Relaxed structures from a DFT study of a Si dangling bond (backed by three Si) near the interface of HfO2/SiO2 on Si(001)

They can include metastable forms and reference structures, such as a clean host or a free molecule. Learned potentials proposed many of the starting structures, and made any amorphous part.

A reaction's end (FH4Hf33O130Si122, net moment 1 μB), relaxed in r2SCAN:
290
Lattice="10.8885 0 0 0 10.8885 0 1.0762 -0.3654 37.9438" pbc="T T T"
O 2.83 2.759 0.128
O 8.234 8.206 0.159
Si 9.447 9.282 0.242
Si 4.021 3.871 0.261
Si 1.576 1.75 0.384
Si 1.985 7.06 0.367
Si 4.088 9.404 0.411
Si 7.18 7.007 0.462
Si 7.439 1.714 0.575
H 9.524 5.733 0.56
Si 9.131 3.419 0.697
Si 0.221 8.159 1.539
Si 2.817 0.078 1.595
Si 5.654 2.79 1.633
Si 8.471 -0.004 1.733
Si 3.02 5.474 1.706
Si 8.447 5.489 1.685
Si 5.609 8.198 1.731
Si 0.116 2.738 1.89
Si 4.255 1.401 2.972
Si 1.525 9.548 2.98
Si 6.969 4.115 3.097
Si 1.559 4.178 3.072
Si 4.333 6.808 3.12
Si 9.788 6.86 3.058
Si 7.017 9.557 3.055
Si 9.773 1.278 3.208
Si 5.62 0.041 4.372
Si 8.357 2.724 4.426
Si 2.924 2.757 4.38
Si 2.908 8.203 4.374
Si 8.389 8.191 4.414
Si 0.217 5.51 4.45
Si 5.673 5.476 4.497
Si 0.26 10.835 4.5
Si 1.602 1.386 5.79
Si 6.977 1.382 5.768
Si 4.269 4.098 5.785
Si 9.732 4.107 5.775
Si 7.049 6.839 5.815
Si 1.574 6.863 5.787
Si 9.735 9.519 5.818
Si 4.279 9.556 5.757
Si 8.359 0.025 7.118
Si 0.211 2.742 7.134
Si 5.637 2.743 7.134
Si 2.924 5.487 7.128
Si 5.652 8.202 7.138
Si 2.948 0.03 7.159
Si 8.39 5.458 7.169
Si 0.205 8.169 7.172
Si 4.314 1.392 8.521
Si 9.714 1.38 8.485
Si 1.568 4.13 8.486
Si 6.997 4.091 8.503
Si 4.293 6.823 8.5
Si 9.743 6.817 8.543
Si 1.569 9.541 8.505
Si 7.025 9.561 8.501
Si 11.054 -0.008 9.835
Si 2.955 2.797 9.837
Si 5.692 0.036 9.87
Si 8.345 2.721 9.862
Si 5.648 5.458 9.867
Si 11.101 5.452 9.887
Si 2.948 8.192 9.865
Si 8.365 8.191 9.88
Si 1.562 1.393 11.078
Si 9.685 4.097 11.203
Si 1.582 6.831 11.226
Si 6.989 6.828 11.23
Si 4.353 9.548 11.204
Si 7.024 1.368 11.294
Si 4.316 4.116 11.278
Si 9.703 9.548 11.274
Si 2.966 0.098 12.409
Si 11.06 2.666 12.44
Si 2.963 5.525 12.613
Si 8.34 5.474 12.585
Si 5.679 8.194 12.639
Si 11.107 8.184 12.588
Si 8.327 -0.029 12.705
Si 5.675 2.739 12.666
Si 1.528 4.05 13.721
Si 1.667 9.618 13.755
Si 4.277 1.322 13.942
Si 9.785 1.334 13.935
Si 9.732 6.826 13.946
Si 7.012 4.13 14.039
Si 4.252 6.928 14.055
Si 7 9.492 14.168
Si 2.621 2.526 15.077
Si 10.938 5.192 15.086
Si 0.556 0.192 15.176
Si 8.728 2.975 15.198
Si 3.276 8.781 15.232
Si 5.847 5.774 15.322
Si 5.091 10.41 15.254
Si 8.238 7.856 15.473
O 1.565 1.399 15.623
O 9.844 4.091 15.69
O 7.056 6.774 15.777
H 0.843 5.818 16.166
O 3.053 3.344 16.413
O 8.176 2.192 16.523
O 11.194 10.252 16.574
H 5.364 -0.045 16.654
O 5.103 5.42 16.727
O 2.483 8.654 16.695
O 8.908 8.111 16.959
Si 1.28 9.367 17.547
O 6.466 3.557 17.886
Si 7.851 2.726 18.017
Si 2.585 3.393 17.963
O 10.025 5.922 17.988
O 1.06 3.985 18.08
Si 5.306 4.658 18.129
Si 9.782 7.512 18.201
O 11.221 8.252 18.236
O 9.215 3.483 18.508
O 2.678 1.906 18.569
O 3.819 4.222 18.645
Si 10.494 4.506 18.65
O 1.965 10.269 18.701
O 7.436 1.516 18.978
O 5.947 5.581 19.296
Si 2.07 0.772 19.529
O 8.998 7.747 19.631
O 0.569 1.292 19.893
O 6.667 10.079 19.985
O 10.722 4.76 20.219
Si 7.532 0.553 20.259
O 9.13 0.269 20.432
Si 6.388 5.196 20.81
O 2.937 0.593 20.875
Si 10.39 1.044 21.055
O 7.832 4.537 21.079
Si 9.197 8 21.226
Hf 5.999 8.809 21.318
O 5.285 4.162 21.437
O 6.386 6.67 21.51
O 10.37 8.961 21.581
O 7.082 1.215 21.654
O 3.253 5.764 21.661
Hf 9.718 4.474 21.83
O 10.031 2.428 21.899
O 4.146 8.238 21.876
O 9.322 6.59 22.078
O 1.549 7.702 22.149
O 7.859 8.582 22.057
O 2.852 3.149 22.168
Si 3.889 4.372 22.192
O 11.04 0.288 22.335
Si 3.013 7.191 22.368
O 5.388 10.288 22.578
Hf 3.153 1.04 22.79
O 11.294 4.821 23.144
Hf 0.693 9.24 23.123
Hf 7.584 6.646 23.334
O 2.584 9.962 23.286
Hf 6.58 0.855 23.541
O 4.905 1.967 23.586
O 1.591 1.817 23.732
O 3.84 4.609 23.849
O 6.471 5.016 23.814
O 8.861 4.872 23.947
Hf 10.436 1.544 23.959
O 8.41 1.988 24.006
O 3.347 7.215 24.043
O 5.88 7.625 24.036
Hf 4.437 9.201 24.127
Hf 1.847 3.832 24.172
Hf 10.432 6.038 24.732
O 11.464 7.833 24.657
O 10.635 10.605 24.731
O 8.734 7.46 24.785
O 6.222 10.151 24.892
Hf 7.504 3.613 25.008
Hf 5.041 5.93 24.981
O 3.718 0.34 25.054
O 11.001 3.078 25.256
O 6.583 1.675 25.548
O 1.382 5.485 25.465
Hf 4.544 2.204 25.724
O 2.718 3.014 25.897
O 5.59 4.016 25.924
Hf 2.158 7.32 26.008
O 3.717 8.776 26.029
O 6.704 6.273 26.315
O 3.761 6.027 26.505
O 8.604 9.774 26.521
O 9.792 5.998 26.605
Hf 6.818 -0.244 26.758
O 1.456 0.778 26.842
Hf 8.3 7.589 26.781
Hf 10.522 10.423 26.788
O 7.999 3.759 26.9
O 1.281 9.121 26.865
Hf 3.02 10.476 26.902
O 9.926 1.456 27.029
Hf 0.94 2.717 27.154
O 4.693 0.888 27.35
O 6.497 8.812 27.548
Hf 6.512 4.915 27.884
O 9.974 7.947 28.017
O 1.947 6.905 28.069
O 7.27 1.134 28.189
O 10.393 3.915 28.195
O 2.243 3.792 28.317
Hf 8.879 2.497 28.375
O 4.907 3.662 28.44
Hf 3.379 5.472 28.491
O 8.023 6.175 28.539
Hf 9.955 5.855 28.748
O 5.228 6.382 28.84
O 2.767 9.725 28.862
O 10.621 10.337 28.87
Hf 0.833 8.513 28.974
Hf 5.601 1.883 29.198
O 0.929 1.864 29.342
O 7.301 3.472 29.397
Hf 5.771 8.32 29.379
O 5.417 10.477 29.65
O 3.733 1.504 29.893
O 11.07 6.936 30.108
Hf 2.359 2.966 30.196
O 9.282 1.884 30.269
O 2.916 5.108 30.38
O 7.388 8.197 30.357
Hf 3.616 10.359 30.511
Hf 10.902 0.49 30.583
O 9.534 4.675 30.716
O 4.402 8.457 30.869
O 0.914 9.36 30.883
O 5.847 2.513 31.227
Hf 7.93 3.244 31.393
O 1.945 0.855 31.606
O 1.047 3.69 31.634
Si 10.567 4.503 31.938
Si 7.71 8.398 31.927
O 3.491 3.371 32.074
O 7.076 4.93 32.069
Hf 11.161 7.863 32.133
O 9.169 7.836 32.199
O 9.875 0.092 32.268
O 2.389 7.205 32.252
O 7.457 9.946 32.295
Si 4.829 2.596 32.503
Hf 2.502 5.177 32.457
O 7.792 1.698 32.616
O 11.228 5.807 32.615
O 6.493 7.588 32.74
O 3.224 9.828 32.673
Si 8.399 0.241 32.907
O 4.27 1.108 32.87
O 4.722 5.935 32.933
Hf 4.058 7.941 32.941
Si 2.758 0.461 32.984
O 9.732 3.584 33.023
Si 6.371 5.936 33.082
O 5.445 3.315 33.833
O 11.193 8.725 33.92
O 1.962 0.724 34.327
O 2.442 5.207 34.42
O 8.251 0.055 34.53
O 7.173 5.848 34.501
Si 9.989 3.429 34.692
O 3.421 7.623 34.806
O 11.535 2.86 34.905
O 8.803 2.493 35.238
O 9.628 4.916 35.207
O 9.259 7.47 35.236
O 3.488 2.534 35.306
Si 1.952 1.955 35.397
Si 5.111 2.799 35.358
Si 8.488 6.058 35.447
Si 2.445 6.463 35.433
Si 10.755 8.145 35.352
Si 7.813 1.236 35.54
O 6.203 1.579 35.517
O 11.826 6.993 35.722
O 5.426 3.811 36.603
O 10.812 9.231 36.595
O 1.832 1.309 36.885
O 2.868 5.902 36.903
O 8.145 0.748 37.039
O 7.878 5.983 36.956
F 10.678 3.444 37.148
H 5.818 9.598 37.141
O 4.07 7.911 37.889

A reaction's end (FH4Hf33O130Si122, net moment 1 μB), relaxed in r2SCAN:
290
Lattice="10.8885 0 0 0 10.8885 0 1.0762 -0.3654 37.9438" pbc="T T T"
O 2.942 2.601 0.126
O 8.335 8.089 0.179
Si 4.042 3.8 0.273
Si 9.456 9.267 0.25
Si 1.62 1.675 0.39
Si 2.035 7.086 0.392
Si 4.138 9.395 0.426
Si 7.202 6.963 0.481
Si 7.482 1.749 0.564
Si 9.134 3.494 0.598
Si 0.247 8.152 1.53
Si 2.835 0.023 1.628
Si 8.477 -0.01 1.712
Si 5.675 2.757 1.655
Si 3.022 5.426 1.687
Si 8.328 5.356 1.741
Si 5.645 8.175 1.744
Si 0.103 2.733 1.79
Si 4.274 1.357 2.978
Si 1.546 4.126 3.036
Si 9.793 6.766 2.966
Si 1.543 9.504 3.005
Si 6.955 4.079 3.128
Si 4.343 6.768 3.105
Si 7.04 9.547 3.05
Si 9.797 1.277 3.163
Si 5.636 0.007 4.381
Si 2.923 2.72 4.359
Si 8.365 2.682 4.418
Si 0.218 5.464 4.418
Si 8.413 8.135 4.354
Si 2.921 8.153 4.378
Si 5.656 5.438 4.508
Si 0.259 10.815 4.48
Si 6.994 1.346 5.769
Si 1.607 1.352 5.776
Si 4.255 4.059 5.783
Si 9.738 4.069 5.761
Si 1.571 6.816 5.771
Si 7.061 6.81 5.789
Si 4.291 9.517 5.754
Si 9.741 9.473 5.782
Si 2.954 -0.003 7.147
Si 8.368 -0.025 7.103
Si 0.218 2.709 7.122
Si 5.641 2.71 7.123
Si 2.918 5.448 7.124
Si 5.669 8.168 7.127
Si 8.396 5.426 7.151
Si 0.211 8.136 7.152
Si 9.721 1.341 8.467
Si 4.319 1.359 8.512
Si 1.568 4.094 8.484
Si 7.001 4.062 8.488
Si 4.299 6.789 8.484
Si 9.747 6.786 8.527
Si 1.574 9.508 8.49
Si 7.033 9.527 8.496
Si 11.062 -0.04 9.823
Si 8.35 2.688 9.844
Si 2.961 2.764 9.83
Si 2.955 8.162 9.85
Si 5.698 0.006 9.861
Si 5.653 5.427 9.856
Si 11.103 5.424 9.878
Si 8.373 8.158 9.872
Si 1.567 1.361 11.07
Si 9.686 4.066 11.191
Si 1.588 6.804 11.213
Si 6.993 6.798 11.22
Si 4.356 9.52 11.194
Si 7.03 1.341 11.283
Si 4.321 4.087 11.269
Si 9.71 9.519 11.263
Si 2.971 0.07 12.404
Si 11.064 2.639 12.43
Si 8.343 5.445 12.575
Si 2.969 5.499 12.602
Si 5.683 8.167 12.629
Si 11.115 8.158 12.578
Si 8.334 -0.055 12.694
Si 5.682 2.712 12.657
Si 1.532 4.026 13.709
Si 1.671 9.593 13.751
Si 4.283 1.298 13.935
Si 9.788 1.311 13.928
Si 9.737 6.801 13.934
Si 7.015 4.106 14.032
Si 4.255 6.906 14.048
Si 7.004 9.468 14.155
Si 2.626 2.507 15.069
Si 10.943 5.169 15.075
Si 0.561 0.173 15.168
Si 8.733 2.955 15.191
Si 3.281 8.761 15.229
Si 5.098 10.387 15.245
Si 5.852 5.755 15.313
Si 8.244 7.834 15.462
O 1.572 1.379 15.616
O 9.85 4.07 15.683
O 7.065 6.751 15.77
H 0.847 5.796 16.156
O 3.052 3.331 16.405
O 8.182 2.18 16.522
H 5.375 -0.07 16.646
O 11.2 10.239 16.571
O 5.104 5.41 16.722
O 2.493 8.646 16.698
O 8.912 8.097 16.95
Si 1.286 9.357 17.545
O 6.479 3.561 17.884
Si 7.859 2.722 18.012
Si 2.589 3.383 17.955
O 10.026 5.914 17.985
O 1.066 3.98 18.081
Si 5.311 4.652 18.125
Si 9.785 7.505 18.195
O 11.226 8.241 18.233
O 9.223 3.474 18.509
O 2.676 1.896 18.561
O 3.826 4.208 18.638
Si 10.499 4.5 18.647
O 1.961 10.26 18.706
O 7.437 1.515 18.975
O 5.942 5.579 19.295
Si 2.065 0.768 19.526
O 9.004 7.748 19.627
O 0.565 1.294 19.89
O 6.663 10.086 19.988
O 10.722 4.76 20.218
Si 7.529 0.56 20.26
O 9.126 0.275 20.44
Si 6.382 5.202 20.811
O 2.929 0.6 20.876
Si 10.388 1.052 21.055
O 7.827 4.548 21.085
Si 9.197 8.007 21.221
Hf 5.994 8.817 21.319
O 5.281 4.171 21.445
O 6.377 6.677 21.509
O 10.365 8.972 21.582
O 7.076 1.228 21.651
O 3.251 5.776 21.669
Hf 9.717 4.485 21.828
O 10.029 2.437 21.899
O 4.14 8.251 21.883
O 9.321 6.599 22.079
O 7.856 8.586 22.052
O 2.845 3.163 22.172
Si 3.885 4.383 22.198
O 1.544 7.712 22.157
O 11.042 0.3 22.337
Si 3.009 7.204 22.374
O 5.387 10.298 22.579
Hf 3.142 1.054 22.789
O 11.288 4.835 23.148
Hf 0.687 9.253 23.125
Hf 7.58 6.657 23.331
O 2.579 9.975 23.29
Hf 6.573 0.872 23.537
O 4.897 1.98 23.582
O 1.586 1.834 23.739
O 6.466 5.032 23.824
O 3.836 4.619 23.856
Hf 10.431 1.562 23.957
O 8.404 2.005 24.007
O 8.856 4.887 23.952
O 3.343 7.228 24.05
O 5.876 7.639 24.036
Hf 4.433 9.216 24.129
Hf 1.84 3.849 24.177
Hf 10.425 6.054 24.736
O 11.457 7.85 24.663
O 10.629 10.624 24.733
O 8.725 7.474 24.788
O 6.216 10.17 24.892
Hf 7.5 3.629 25.014
Hf 5.035 5.947 24.987
O 3.711 0.359 25.056
O 10.993 3.095 25.26
O 6.576 1.695 25.545
O 1.375 5.502 25.47
Hf 4.535 2.224 25.717
O 2.71 3.033 25.905
O 5.583 4.035 25.933
Hf 2.151 7.339 26.013
O 3.711 8.795 26.032
O 6.692 6.301 26.328
O 3.754 6.045 26.511
O 8.6 9.791 26.523
O 9.784 6.019 26.611
Hf 6.819 -0.216 26.753
O 1.45 0.8 26.85
Hf 8.295 7.609 26.783
Hf 10.519 10.446 26.788
O 7.989 3.783 26.907
O 1.276 9.143 26.869
Hf 3.015 10.499 26.904
O 9.916 1.477 27.034
Hf 0.932 2.739 27.161
O 4.683 0.92 27.351
O 6.485 8.848 27.554
Hf 6.504 4.942 27.895
O 9.968 7.965 28.023
O 1.94 6.928 28.072
O 7.257 1.16 28.19
O 10.38 3.939 28.207
O 2.23 3.817 28.325
Hf 8.869 2.519 28.379
O 4.897 3.705 28.46
Hf 3.375 5.493 28.497
O 8.018 6.195 28.552
Hf 9.949 5.878 28.755
O 5.215 6.422 28.85
O 2.767 9.751 28.868
O 10.613 10.356 28.871
Hf 0.83 8.536 28.976
Hf 5.588 1.906 29.204
O 0.909 1.895 29.345
O 7.293 3.495 29.404
Hf 5.752 8.364 29.379
O 5.399 10.525 29.664
O 3.712 1.544 29.888
O 11.063 6.96 30.116
Hf 2.336 2.997 30.208
O 9.267 1.902 30.272
O 2.885 5.142 30.385
O 7.366 8.229 30.36
Hf 3.591 10.409 30.523
Hf 10.887 0.512 30.582
O 9.532 4.683 30.761
O 4.395 8.509 30.884
O 0.912 9.385 30.883
O 5.842 2.521 31.235
Hf 7.919 3.267 31.395
O 1.928 0.888 31.594
O 1.045 3.711 31.678
Si 7.698 8.425 31.928
Si 10.564 4.525 31.987
O 3.499 3.412 32.071
O 7.047 4.948 32.063
Hf 11.151 7.892 32.134
O 9.159 7.863 32.19
O 9.867 0.102 32.267
O 2.389 7.239 32.257
O 7.445 9.972 32.303
Si 4.822 2.615 32.509
Hf 2.509 5.212 32.461
O 7.802 1.725 32.623
O 11.229 5.843 32.634
O 6.489 7.609 32.748
O 3.181 9.865 32.689
Si 8.396 0.262 32.915
O 4.242 1.13 32.856
Hf 4.059 7.992 32.924
Si 2.72 0.506 32.994
O 4.71 5.972 32.95
O 9.741 3.625 33.095
Si 6.362 5.956 33.088
O 5.435 3.315 33.848
O 11.172 8.744 33.925
O 1.896 0.825 34.302
O 2.435 5.267 34.432
O 8.252 0.072 34.537
O 7.187 5.843 34.492
Si 9.948 3.434 34.761
O 3.425 7.709 34.806
O 11.442 2.839 35.108
O 9.252 7.463 35.234
O 3.472 2.532 35.309
O 8.722 2.526 35.259
O 9.624 4.907 35.339
Si 5.092 2.779 35.37
Si 2.445 6.558 35.396
Si 10.729 8.171 35.358
O 6.166 1.543 35.515
Si 1.933 1.966 35.486
Si 8.471 6.062 35.477
Si 7.781 1.233 35.558
O 11.832 7.045 35.743
O 5.42 3.788 36.615
O 10.765 9.25 36.599
O 1.915 1.134 36.883
O 2.896 5.96 36.873
H 2.327 4.67 36.995
O 7.819 6.021 36.964
O 8.126 0.754 37.053
F 1.888 3.8 37.17
H 5.868 9.613 37.169
O 4.137 7.893 37.867

A reaction's end (FH4Hf33O130Si122, net moment 1 μB), relaxed in r2SCAN:
290
Lattice="10.8885 0 0 0 10.8885 0 1.0762 -0.3654 37.9438" pbc="T T T"
O 2.9 2.691 0.089
O 8.329 8.104 0.188
Si 9.471 9.263 0.246
Si 4.04 3.85 0.261
Si 1.591 1.762 0.377
Si 2.006 7.037 0.366
Si 4.09 9.404 0.414
Si 7.196 6.976 0.468
Si 7.419 1.73 0.564
Si 8.998 3.54 0.679
H 0.295 4.207 0.857
Si 0.244 8.138 1.531
Si 2.793 0.061 1.603
Si 8.496 0.017 1.699
Si 5.639 2.764 1.666
Si 3.042 5.454 1.714
Si 5.64 8.214 1.722
Si 0.181 2.931 1.778
Si 8.262 5.406 1.833
Si 4.249 1.361 2.988
Si 9.801 6.783 2.995
Si 1.519 9.53 2.991
Si 7.059 9.564 3.042
Si 9.79 1.357 3.143
Si 1.65 4.153 3.147
Si 4.354 6.814 3.109
Si 6.897 4.091 3.172
Si 5.642 0.017 4.373
Si 2.966 2.719 4.439
Si 8.354 2.719 4.434
Si 0.237 5.486 4.446
Si 2.917 8.194 4.373
Si 8.422 8.159 4.37
Si 0.254 -0.019 4.462
Si 5.637 5.477 4.539
Si 1.607 1.362 5.804
Si 6.993 1.36 5.773
Si 4.275 4.087 5.834
Si 9.747 4.092 5.776
Si 7.07 6.833 5.804
Si 1.58 6.853 5.784
Si 4.295 9.537 5.758
Si 9.745 9.516 5.781
Si 8.369 -0.003 7.113
Si 0.219 2.726 7.14
Si 5.664 2.73 7.149
Si 2.914 5.476 7.145
Si 5.67 8.187 7.137
Si 2.961 0.008 7.163
Si 8.405 5.449 7.166
Si 0.216 8.174 7.157
Si 4.325 1.379 8.523
Si 9.723 1.358 8.483
Si 1.568 4.115 8.499
Si 7.02 4.082 8.51
Si 4.305 6.809 8.5
Si 9.756 6.815 8.534
Si 1.582 9.525 8.508
Si 7.035 9.546 8.505
Si 11.067 -0.022 9.836
Si 2.966 2.783 9.84
Si 5.702 0.024 9.872
Si 8.361 2.704 9.865
Si 5.66 5.444 9.868
Si 11.104 5.447 9.888
Si 2.961 8.177 9.867
Si 8.377 8.177 9.881
Si 1.573 1.38 11.08
Si 9.695 4.086 11.205
Si 1.593 6.818 11.227
Si 7 6.816 11.231
Si 4.363 9.537 11.206
Si 7.035 1.356 11.295
Si 4.327 4.103 11.28
Si 9.715 9.535 11.274
Si 2.976 0.086 12.413
Si 11.072 2.656 12.441
Si 2.974 5.512 12.614
Si 8.348 5.46 12.586
Si 5.689 8.182 12.639
Si 11.118 8.172 12.589
Si 8.338 -0.041 12.705
Si 5.686 2.726 12.668
Si 1.538 4.039 13.723
Si 1.677 9.607 13.757
Si 4.288 1.31 13.945
Si 9.794 1.324 13.936
Si 9.742 6.814 13.945
Si 7.02 4.119 14.041
Si 4.261 6.919 14.055
Si 7.009 9.481 14.167
Si 2.631 2.515 15.079
Si 10.947 5.181 15.086
Si 0.565 0.182 15.176
Si 8.736 2.966 15.199
Si 3.284 8.771 15.235
Si 5.854 5.765 15.321
Si 5.101 10.398 15.256
Si 8.247 7.845 15.471
O 1.575 1.388 15.624
O 9.853 4.081 15.69
O 7.066 6.763 15.778
H 0.851 5.809 16.167
O 3.058 3.337 16.415
O 8.182 2.186 16.525
O 11.201 10.244 16.574
H 5.376 -0.058 16.657
O 5.104 5.416 16.725
O 2.493 8.648 16.7
O 8.915 8.106 16.956
Si 1.287 9.36 17.549
O 6.471 3.558 17.883
Si 7.854 2.724 18.017
Si 2.588 3.388 17.964
O 10.027 5.917 17.986
O 1.063 3.981 18.082
Si 5.309 4.655 18.128
Si 9.787 7.508 18.2
O 11.227 8.245 18.237
O 9.218 3.479 18.51
O 2.68 1.902 18.569
O 3.823 4.218 18.645
Si 10.497 4.502 18.65
O 1.967 10.264 18.704
O 7.434 1.516 18.978
O 5.947 5.58 19.294
Si 2.069 0.769 19.53
O 9.001 7.745 19.628
O 0.567 1.291 19.891
O 6.663 10.081 19.985
O 10.722 4.761 20.219
Si 7.529 0.555 20.259
O 9.128 0.271 20.431
Si 6.385 5.199 20.81
O 2.934 0.594 20.878
Si 10.387 1.046 21.054
O 7.828 4.541 21.08
Si 9.195 8.003 21.223
Hf 5.994 8.813 21.318
O 5.281 4.166 21.437
O 6.381 6.674 21.508
O 10.366 8.966 21.578
O 7.079 1.217 21.653
O 3.249 5.769 21.661
Hf 9.716 4.478 21.829
O 10.028 2.431 21.896
O 4.141 8.243 21.873
O 9.32 6.593 22.078
O 1.544 7.706 22.149
O 7.857 8.584 22.053
O 2.848 3.154 22.168
Si 3.885 4.377 22.192
O 11.037 0.292 22.335
Si 3.009 7.197 22.366
O 5.385 10.292 22.578
Hf 3.147 1.046 22.792
O 11.29 4.826 23.143
Hf 0.688 9.245 23.121
Hf 7.58 6.651 23.331
O 2.579 9.966 23.287
Hf 6.575 0.861 23.54
O 4.902 1.973 23.584
O 1.586 1.824 23.732
O 3.835 4.614 23.849
O 6.466 5.023 23.813
O 8.857 4.878 23.947
Hf 10.43 1.55 23.957
O 8.405 1.995 24.005
O 3.343 7.221 24.042
O 5.876 7.632 24.032
Hf 4.432 9.207 24.126
Hf 1.842 3.839 24.172
Hf 10.427 6.045 24.73
O 11.459 7.84 24.657
O 10.629 10.612 24.73
O 8.728 7.467 24.783
O 6.215 10.159 24.893
Hf 7.5 3.62 25.007
Hf 5.036 5.938 24.979
O 3.712 0.349 25.052
O 10.995 3.085 25.254
O 6.578 1.683 25.547
O 1.376 5.492 25.464
Hf 4.539 2.212 25.722
O 2.713 3.021 25.896
O 5.584 4.025 25.923
Hf 2.152 7.328 26.007
O 3.711 8.784 26.028
O 6.696 6.283 26.313
O 3.756 6.036 26.503
O 8.596 9.783 26.52
O 9.785 6.006 26.603
Hf 6.811 -0.234 26.758
O 1.449 0.786 26.84
Hf 8.293 7.599 26.779
Hf 10.515 10.431 26.786
O 7.993 3.768 26.899
O 1.275 9.13 26.863
Hf 3.012 10.485 26.9
O 9.918 1.464 27.029
Hf 0.933 2.725 27.153
O 4.686 0.898 27.348
O 6.489 8.822 27.548
Hf 6.505 4.925 27.883
O 9.968 7.958 28.014
O 1.94 6.915 28.067
O 7.262 1.144 28.189
O 10.386 3.924 28.194
O 2.236 3.802 28.313
Hf 8.872 2.507 28.375
O 4.9 3.673 28.439
Hf 3.372 5.482 28.488
O 8.016 6.185 28.537
Hf 9.948 5.864 28.745
O 5.221 6.393 28.839
O 2.76 9.735 28.861
O 10.614 10.346 28.869
Hf 0.827 8.523 28.973
Hf 5.594 1.894 29.198
O 0.921 1.874 29.338
O 7.293 3.483 29.397
Hf 5.761 8.332 29.378
O 5.408 10.489 29.65
O 3.726 1.515 29.891
O 11.061 6.946 30.106
Hf 2.352 2.977 30.192
O 9.274 1.894 30.268
O 2.907 5.12 30.376
O 7.378 8.206 30.355
Hf 3.607 10.371 30.51
Hf 10.894 0.5 30.581
O 9.524 4.685 30.712
O 4.391 8.47 30.869
O 0.905 9.37 30.882
O 5.838 2.53 31.226
Hf 7.921 3.255 31.393
O 1.938 0.867 31.602
O 1.04 3.7 31.627
Si 10.559 4.51 31.933
Si 7.698 8.407 31.925
O 3.481 3.384 32.07
O 7.071 4.94 32.079
Hf 11.149 7.872 32.131
O 2.376 7.218 32.248
O 9.156 7.845 32.2
O 9.865 0.099 32.265
O 7.447 9.955 32.293
Si 4.82 2.613 32.503
Hf 2.492 5.19 32.451
O 7.78 1.706 32.611
O 11.217 5.815 32.61
O 6.48 7.599 32.736
O 3.215 9.844 32.676
Si 8.39 0.25 32.904
O 4.261 1.125 32.871
O 4.707 5.948 32.927
Hf 4.042 7.955 32.94
Si 2.749 0.478 32.983
O 9.729 3.577 33.011
Si 6.355 5.948 33.084
O 5.432 3.336 33.832
O 11.184 8.723 33.922
O 1.949 0.751 34.321
O 2.426 5.216 34.413
O 8.242 0.067 34.527
O 7.141 5.872 34.512
Si 9.971 3.44 34.685
O 3.403 7.633 34.804
O 11.512 2.874 34.93
O 8.78 2.51 35.233
O 9.606 4.938 35.159
O 9.239 7.485 35.242
O 3.473 2.563 35.304
Si 1.941 1.974 35.4
Si 5.099 2.815 35.357
Si 8.47 6.07 35.439
Si 2.432 6.468 35.432
Si 10.742 8.144 35.353
Si 7.792 1.25 35.531
O 6.181 1.584 35.497
O 11.811 6.99 35.73
O 5.439 3.818 36.605
O 10.798 9.229 36.597
O 1.831 1.319 36.884
O 2.872 5.9 36.894
O 8.109 0.766 37.034
O 7.89 5.968 36.959
F 10.571 3.58 37.144
H 5.804 9.61 37.142
O 4.102 7.881 37.897
